Relaxed structures: F-43m HoAuSn(110) on Pbcn AlTaO4(010)

2 cells of HoAuSn(110) on 3 of AlTaO4(010), with [1-10] along [001]; the film is strained by +1.2% and +0.8% in the plane and −0.8% along its normal. The learned potential PET-MAD placed the film on the substrate, for up to three pairs of terminations. DFT then relaxed up to 6 Å on each side of the interface, with the rest of the substrate held and the rest of the film rigid, and the same atoms of each slab alone.

The interface (24 Al, 20 Au, 20 Ho, 96 O, 20 Sn and 24 Ta atoms), relaxed in r2SCAN+rVV10:
204
Lattice="0 4.7488 0 -13.3875 0 0 0 0 60.48" pbc="T T F"
O -10.104 2.503 7.837
O -5.641 2.503 7.837
O -1.179 2.503 7.837
O -12.207 4.622 7.836
O -7.744 4.622 7.836
O -3.282 4.622 7.836
Al -8.925 1.188 8.198
Al -4.462 1.188 8.198
Al 0 1.188 8.198
Ta -11.156 3.562 9.019
Ta -6.694 3.562 9.019
Ta -2.231 3.562 9.019
O -9.89 0.291 9.379
O -5.427 0.291 9.379
O -0.965 0.291 9.379
O -12.423 2.085 9.378
O -7.96 2.085 9.378
O -3.498 2.085 9.378
O -10.164 2.721 10.757
O -5.701 2.721 10.757
O -1.238 2.721 10.757
O -12.149 4.404 10.757
O -7.687 4.404 10.757
O -3.224 4.404 10.757
Ta -8.926 1.187 11.058
Ta -4.463 1.187 11.058
Ta -0.001 1.187 11.058
Al -11.157 3.561 12.124
Al -6.694 3.561 12.124
Al -2.232 3.561 12.124
O -10.113 0.355 12.265
O -5.65 0.355 12.265
O -1.188 0.355 12.265
O -12.198 2.018 12.263
O -7.735 2.018 12.263
O -3.273 2.018 12.263
O -10.118 2.737 13.542
O -5.655 2.737 13.542
O -1.193 2.737 13.542
O -12.195 4.386 13.542
O -7.732 4.386 13.542
O -3.27 4.386 13.542
Al -11.156 1.187 13.63
Al -6.694 1.187 13.63
Al -2.231 1.187 13.63
Ta -8.925 3.562 14.794
Ta -4.463 3.562 14.794
Ta 0 3.562 14.794
O -10.146 0.387 15.007
O -5.683 0.387 15.007
O -1.221 0.387 15.007
O -12.167 1.987 15.007
O -7.704 1.987 15.007
O -3.242 1.987 15.007
O -9.935 2.762 16.421
O -5.473 2.762 16.421
O -1.01 2.762 16.421
O -12.377 4.362 16.421
O -7.915 4.362 16.421
O -3.452 4.362 16.421
Ta -11.156 1.187 16.635
Ta -6.694 1.187 16.635
Ta -2.231 1.187 16.635
Al -8.925 3.562 17.799
Al -4.463 3.562 17.799
Al 0 3.562 17.799
O -9.964 0.363 17.886
O -5.501 0.363 17.886
O -1.039 0.363 17.886
O -12.349 2.011 17.886
O -7.886 2.011 17.886
O -3.424 2.011 17.886
O -9.964 2.737 19.172
O -5.501 2.737 19.172
O -1.039 2.737 19.172
O -12.349 4.386 19.172
O -7.886 4.386 19.172
O -3.424 4.386 19.172
Al -8.925 1.187 19.259
Al -4.463 1.187 19.259
Al 0 1.187 19.259
Ta -11.156 3.562 20.423
Ta -6.694 3.562 20.423
Ta -2.231 3.562 20.423
O -9.935 0.387 20.637
O -5.473 0.387 20.637
O -1.01 0.387 20.637
O -12.377 1.987 20.637
O -7.915 1.987 20.637
O -3.452 1.987 20.637
O -10.146 2.762 22.05
O -5.683 2.762 22.05
O -1.221 2.762 22.05
O -12.167 4.362 22.05
O -7.704 4.362 22.05
O -3.242 4.362 22.05
Ta -8.925 1.187 22.264
Ta -4.463 1.187 22.264
Ta 0 1.187 22.264
Al -11.156 3.562 23.428
Al -6.694 3.562 23.428
Al -2.231 3.562 23.428
O -10.118 0.363 23.515
O -5.655 0.363 23.515
O -1.193 0.363 23.515
O -12.195 2.011 23.515
O -7.732 2.011 23.515
O -3.27 2.011 23.515
O -10.111 2.729 24.83
O -5.659 2.724 24.779
O -1.176 2.759 24.81
O -12.191 4.391 24.811
O -7.746 4.357 24.83
O -3.263 4.405 24.782
Al -11.165 1.19 24.928
Al -6.718 1.175 24.876
Al -2.194 1.198 24.895
Ta -4.448 3.543 25.977
Ta -13.379 3.593 26.075
Ta -8.949 3.556 26.097
O -5.658 0.366 26.212
O -3.237 2.023 26.231
O -10.155 0.351 26.301
O -1.226 0.411 26.276
O -12.165 2.008 26.301
O -7.686 1.952 26.287
O -5.432 2.728 27.648
O -1.042 2.805 27.688
O -7.906 4.337 27.727
O -3.5 4.455 27.665
Ta -6.646 1.117 27.838
O -9.845 2.679 27.783
O -12.438 4.377 27.755
Ta -2.271 1.266 27.927
Ta -11.162 1.185 27.998
Al -4.458 3.599 28.892
O -10.126 0.181 29.134
O -1.068 0.476 29.116
O -7.638 1.995 29.139
Al -8.84 3.539 29.124
Al -0.138 3.573 29.06
O -3.398 2.181 29.159
O -5.632 0.185 29.303
O -12.278 2.089 29.294
Ho -6.764 1.085 31.11
Ho -13.329 1.24 31.087
Au -1.562 3.508 31.478
Au -8.458 3.573 31.614
Sn -3.081 1.131 31.752
Sn -9.84 1.211 31.859
Au -5.184 1.15 33.697
Au -11.924 1.207 33.735
Sn -6.799 3.523 33.778
Ho -3.528 3.516 33.772
Sn -0.137 3.586 33.812
Ho -10.309 3.584 33.887
Sn -10.176 1.181 36.105
Ho -6.853 1.181 36.107
Sn -3.482 1.181 36.105
Ho -0.159 1.181 36.107
Au -8.507 3.555 36.107
Au -1.813 3.555 36.107
Au -11.854 1.181 38.435
Au -5.16 1.181 38.435
Ho -10.2 3.555 38.435
Sn -6.829 3.555 38.433
Ho -3.506 3.555 38.435
Sn -0.135 3.555 38.433
Sn -10.176 1.181 40.761
Ho -6.853 1.181 40.763
Sn -3.482 1.181 40.761
Ho -0.159 1.181 40.763
Au -8.507 3.555 40.764
Au -1.813 3.555 40.764
Au -11.854 1.181 43.092
Au -5.16 1.181 43.092
Ho -10.2 3.555 43.091
Sn -6.829 3.555 43.089
Ho -3.506 3.555 43.091
Sn -0.135 3.555 43.089
Sn -10.176 1.181 45.417
Ho -6.853 1.181 45.419
Sn -3.482 1.181 45.417
Ho -0.159 1.181 45.419
Au -8.507 3.555 45.42
Au -1.813 3.555 45.42
Au -11.854 1.181 47.748
Au -5.16 1.181 47.748
Ho -10.2 3.555 47.748
Sn -6.829 3.555 47.746
Ho -3.506 3.555 47.748
Sn -0.135 3.555 47.746
Sn -10.147 1.181 50.111
Ho -6.83 1.179 50.122
Sn -3.454 1.181 50.111
Ho -0.136 1.179 50.122
Au -8.479 3.554 50.086
Au -1.785 3.554 50.086
Au -11.964 1.177 52.433
Au -5.27 1.177 52.433
Ho -10.171 3.554 52.416
Ho -3.477 3.554 52.416
Sn -6.847 3.551 52.598
Sn -0.154 3.551 52.598

The strained slab of F-43m HoAuSn(110) alone (20 Au, 20 Ho and 20 Sn atoms), relaxed in r2SCAN+rVV10:
60
Lattice="0 4.7488 0 -13.3875 0 0 0 0 34.56" pbc="T T F"
Sn -10.036 1.161 6.638
Sn -3.342 1.161 6.638
Ho -13.363 1.16 6.854
Ho -6.669 1.161 6.854
Au -8.383 3.535 6.93
Au -1.689 3.534 6.93
Au -11.674 1.161 9.142
Au -4.98 1.161 9.142
Sn -13.3 3.535 9.12
Ho -10.012 3.535 9.126
Sn -6.606 3.535 9.12
Ho -3.318 3.535 9.126
Ho -13.351 1.161 11.46
Sn -9.981 1.161 11.458
Ho -6.658 1.161 11.46
Sn -3.287 1.161 11.458
Au -8.312 3.536 11.46
Au -1.618 3.536 11.46
Au -11.659 1.161 13.788
Au -4.965 1.161 13.788
Sn -13.328 3.535 13.786
Ho -10.005 3.535 13.788
Sn -6.634 3.535 13.786
Ho -3.311 3.535 13.788
Ho -13.351 1.161 16.116
Sn -9.981 1.161 16.114
Ho -6.658 1.161 16.116
Sn -3.287 1.161 16.114
Au -8.312 3.536 16.117
Au -1.618 3.536 16.117
Au -11.659 1.161 18.445
Au -4.965 1.161 18.445
Sn -13.328 3.535 18.442
Ho -10.005 3.535 18.444
Sn -6.634 3.535 18.442
Ho -3.311 3.535 18.444
Ho -13.351 1.161 20.772
Sn -9.981 1.161 20.77
Ho -6.658 1.161 20.772
Sn -3.287 1.161 20.77
Au -8.312 3.536 20.773
Au -1.618 3.536 20.773
Au -11.659 1.161 23.101
Au -4.965 1.161 23.101
Sn -13.328 3.535 23.099
Ho -10.005 3.535 23.101
Sn -6.634 3.535 23.099
Ho -3.311 3.535 23.101
Au -8.284 3.535 25.439
Au -1.59 3.535 25.439
Ho -13.329 1.16 25.475
Sn -9.952 1.161 25.464
Ho -6.635 1.16 25.475
Sn -3.259 1.161 25.464
Au -11.769 1.158 27.786
Au -5.075 1.158 27.786
Ho -9.976 3.534 27.769
Ho -3.282 3.534 27.769
Sn -13.346 3.532 27.951
Sn -6.652 3.532 27.951
